Relaxed structures: Fm-3m ScS(100) on P-3m1 ZrSe2(0001)

11 cells of ScS(100) on 12 of ZrSe2(0001), with [01-2] along [11-20]; the film is strained by +3.1% and −2.6% in the plane and +0.2% along its normal. The learned potential PET-MAD placed the film on the substrate, for up to three pairs of terminations. DFT then relaxed up to 6 Å on each side of the interface, with the rest of the substrate held and the rest of the film rigid, and the same atoms of each slab alone.

The strained slab of Fm-3m ScS(100) alone (55 S and 55 Sc atoms), relaxed in r2SCAN+rVV10:
110
Lattice="-11.3877 0 0 3.7959 -13.1494 0 0 0 24" pbc="T T F"
S 1.451 -12.826 6.641
S -2 -11.63 6.641
S -5.45 -10.435 6.641
S 2.486 -9.24 6.641
S -0.964 -8.044 6.641
S -4.415 -6.849 6.641
S -7.866 -5.654 6.641
S 0.071 -4.458 6.641
S -3.38 -3.263 6.641
S -6.831 -2.067 6.641
S -10.282 -0.872 6.641
Sc -4.243 -12.826 6.991
Sc -7.694 -11.63 6.991
Sc 0.243 -10.435 6.991
Sc -3.208 -9.24 6.991
Sc -6.658 -8.044 6.991
Sc 1.279 -6.849 6.991
Sc -2.172 -5.653 6.991
Sc -5.623 -4.458 6.991
Sc -9.074 -3.263 6.991
Sc -1.137 -2.067 6.991
Sc -4.588 -0.872 6.991
Sc 1.452 -12.825 9.322
Sc -1.999 -11.63 9.322
Sc -5.45 -10.434 9.322
Sc 2.487 -9.239 9.322
Sc -0.964 -8.043 9.322
Sc -4.415 -6.848 9.322
Sc -7.865 -5.653 9.322
Sc 0.071 -4.457 9.322
Sc -3.379 -3.262 9.322
Sc -6.83 -2.066 9.322
Sc -10.281 -0.871 9.322
S -4.242 -12.825 9.455
S -7.693 -11.629 9.455
S 0.244 -10.434 9.455
S -3.207 -9.239 9.455
S -6.658 -8.043 9.455
S 1.279 -6.848 9.455
S -2.172 -5.652 9.455
S -5.622 -4.457 9.455
S -9.073 -3.262 9.455
S -1.136 -2.066 9.455
S -4.587 -0.871 9.455
Sc -4.242 -12.821 12.003
S 1.452 -12.821 12.003
Sc -7.693 -11.626 12.003
S -1.999 -11.626 12.003
S -5.45 -10.431 12.003
Sc 0.244 -10.431 12.003
Sc -3.207 -9.235 12.003
S 2.487 -9.235 12.003
Sc -6.658 -8.04 12.003
S -0.964 -8.04 12.003
S -4.415 -6.844 12.003
Sc 1.279 -6.844 12.003
S -7.866 -5.649 12.003
Sc -2.172 -5.649 12.003
Sc -5.623 -4.454 12.003
S 0.071 -4.454 12.003
Sc -9.073 -3.258 12.003
S -3.38 -3.258 12.003
S -6.83 -2.063 12.003
Sc -1.137 -2.063 12.003
S -10.281 -0.868 12.003
Sc -4.587 -0.868 12.003
S -4.244 -12.828 14.545
S -7.695 -11.632 14.545
S 0.242 -10.437 14.545
S -3.209 -9.241 14.545
S -6.66 -8.046 14.545
S 1.277 -6.851 14.545
S -2.174 -5.655 14.545
S -5.625 -4.46 14.545
S -9.075 -3.264 14.545
S -1.138 -2.069 14.545
S -4.589 -0.874 14.545
Sc 1.451 -12.826 14.63
Sc -2 -11.631 14.63
Sc -5.451 -10.436 14.63
Sc 2.486 -9.24 14.63
Sc -0.965 -8.045 14.63
Sc -4.416 -6.849 14.63
Sc -7.867 -5.654 14.63
Sc 0.07 -4.459 14.63
Sc -3.381 -3.263 14.63
Sc -6.831 -2.068 14.63
Sc -10.282 -0.872 14.63
Sc -4.245 -12.828 17.005
Sc -7.696 -11.632 17.005
Sc 0.241 -10.437 17.005
Sc -3.209 -9.242 17.005
Sc -6.66 -8.046 17.005
Sc 1.277 -6.851 17.005
Sc -2.174 -5.655 17.005
Sc -5.625 -4.46 17.005
Sc -9.076 -3.265 17.005
Sc -1.139 -2.069 17.005
Sc -4.59 -0.874 17.005
S 1.449 -12.828 17.313
S -2.002 -11.633 17.313
S -5.453 -10.437 17.313
S 2.484 -9.242 17.313
S -0.967 -8.046 17.313
S -4.418 -6.851 17.313
S -7.868 -5.655 17.313
S 0.068 -4.46 17.313
S -3.382 -3.265 17.313
S -6.833 -2.069 17.313
S -10.284 -0.874 17.313
